Relaxed surfaces of AlTa2Au6 (Fmmm)

Miller indices refer to the conventional cell with roughly a = 4.8 Å, b = 8.6 Å, c = 14.4 Å. A slab's termination, or an adsorbate's site, needn't be the most stable one. Unless it was free, the lattice is the bulk crystal's, which may come from another functional.

A (001) slab (2 Al, 12 Au and 4 Ta atoms), relaxed in r2SCAN with the first 6 atoms held:
18
Lattice="4.7732 0 0 2.3866 4.3644 0 0 0 27.3311" pbc="T T F"
Al 0 0 12.506
Au 2.387 1.352 12.506
Au 4.773 3.013 12.506
Au 4.773 1.46 14.825
Au 2.387 2.904 14.825
Ta 2.387 0 15.138
Au 2.387 1.482 7.366
Au 4.773 2.883 7.366
Ta 0 0 7.807
Ta 2.387 0 9.76
Au 4.773 1.446 10.201
Au 2.387 2.918 10.201
Ta 0 0 17.245
Au 2.387 1.467 17.525
Au 4.773 2.897 17.525
Al 2.387 0 19.845
Au 4.773 1.378 19.926
Au 2.387 2.987 19.926

A (101) slab (10 Al, 60 Au and 20 Ta atoms), relaxed in r2SCAN with the first 36 atoms held:
90
Lattice="8.7288 0 0 0 15.503 0 0 0 26.2533" pbc="T T F"
Ta 4.364 3.973 11.181
Ta 4.364 11.725 11.181
Au 1.46 3.676 11.277
Au 7.269 3.676 11.277
Au 1.46 11.427 11.277
Au 7.269 11.427 11.277
Al 0 1.47 11.991
Au 3.013 1.47 11.991
Au 5.716 1.47 11.991
Al 0 9.221 11.991
Au 3.013 9.221 11.991
Au 5.716 9.221 11.991
Au 1.46 7.015 12.705
Au 7.269 7.015 12.705
Au 1.46 14.766 12.705
Au 7.269 14.766 12.705
Ta 4.364 6.717 12.802
Ta 4.364 14.469 12.802
Au 2.904 4.41 13.548
Au 5.825 4.41 13.548
Ta 0 4.708 13.452
Au 2.904 12.162 13.548
Au 5.825 12.162 13.548
Ta 0 12.46 13.452
Au 1.352 2.204 14.262
Al 4.364 2.204 14.262
Au 7.377 2.204 14.262
Au 1.352 9.956 14.262
Al 4.364 9.956 14.262
Au 7.377 9.956 14.262
Au 2.904 7.75 14.976
Au 5.825 7.75 14.976
Au 2.904 15.501 14.976
Au 5.825 15.501 14.976
Ta 0 7.452 15.072
Ta 0 15.204 15.072
Au 5.768 14.99 7.559
Al 8.31 14.818 7.753
Au 5.579 7.462 7.893
Au 7.2 12.636 8.199
Au 7.225 5.104 8.265
Au 1.456 5.235 8.281
Au 1.455 13.002 8.284
Ta 4.368 12.847 8.61
Al 3.914 0.61 8.685
Ta 4.363 5.073 8.659
Au 2.802 10.656 8.748
Au 2.835 2.872 8.804
Au 5.71 2.695 8.898
Au 5.708 10.419 8.884
Au 1.369 0.558 8.987
Au 1.408 8.248 9.04
Ta 0.021 3.056 9.083
Ta 0.065 10.711 9.115
Al 3.99 8.56 9.529
Au 7.466 0.745 9.811
Au 7.522 8.44 9.785
Au 2.945 14.227 10.426
Ta 0.043 6.049 10.499
Au 5.887 6.276 10.517
Au 2.89 6.355 10.46
Au 5.899 14.029 10.492
Ta 0.02 13.761 10.588
Au 7.206 5.149 15.736
Ta 4.344 13.167 15.666
Au 1.475 5.07 15.794
Ta 4.321 5.377 15.754
Au 1.419 12.701 15.828
Au 7.194 12.899 15.761
Au 5.627 10.681 16.442
Au 5.571 2.986 16.468
Al 0.374 2.865 16.724
Ta 4.299 0.714 17.138
Au 2.956 3.178 17.213
Ta 4.343 8.37 17.17
Au 2.995 10.868 17.266
Au 7.385 1.006 17.369
Au 1.529 8.553 17.449
Au 7.383 8.731 17.355
Au 1.562 0.77 17.505
Ta 0.001 6.353 17.595
Al 0.45 10.816 17.568
Ta 8.725 14.082 17.643
Au 2.909 6.191 17.972
Au 5.869 6.321 17.989
Au 2.909 13.927 17.97
Au 5.893 14.293 18.055
Au 7.515 3.963 18.36
Al 4.784 12.11 18.501
Au 7.325 11.938 18.695
